Relaxed crystal structures

Be2SnSiP4 (I-4), relaxed in r2SCAN+rVV10:
{"group": "I-4", "cell": {"a": 5.25, "c": 10.514}, "sites": [["Be", "2a", 0, 0, 0], ["Be", "2c", 0, 0.5, 0.25], ["Sn", "2b", 0, 0, 0.5], ["Si", "2d", 0, 0.5, 0.75], ["P", "8g", 0.2181, 0.2283, 0.1327]]}

Li2CdSnTe4 (I-4), relaxed in r2SCAN+rVV10:
{"group": "I-4", "cell": {"a": 6.456, "c": 12.535}, "sites": [["Li", "2a", 0, 0, 0], ["Li", "2c", 0, 0.5, 0.25], ["Cd", "2b", 0, 0, 0.5], ["Sn", "2d", 0, 0.5, 0.75], ["Te", "8g", 0.2421, 0.2441, 0.8752]]}

Na2MgSnS4 (I-4), relaxed in r2SCAN+rVV10:
{"group": "I-4", "cell": {"a": 6.557, "c": 9.231}, "sites": [["Na", "2a", 0, 0, 0], ["Na", "2c", 0, 0.5, 0.25], ["Mg", "2b", 0, 0, 0.5], ["Sn", "2d", 0, 0.5, 0.75], ["S", "8g", 0.2048, 0.2608, 0.6179]]}

Cs2CdSnO4 (I-4), relaxed in r2SCAN+rVV10:
{"group": "I-4", "cell": {"a": 6.387, "c": 8.098}, "sites": [["Cs", "2a", 0, 0, 0], ["Cs", "2c", 0, 0.5, 0.25], ["Cd", "2b", 0, 0, 0.5], ["Sn", "2d", 0, 0.5, 0.75], ["O", "8g", 0.1306, 0.2729, 0.6235]]}
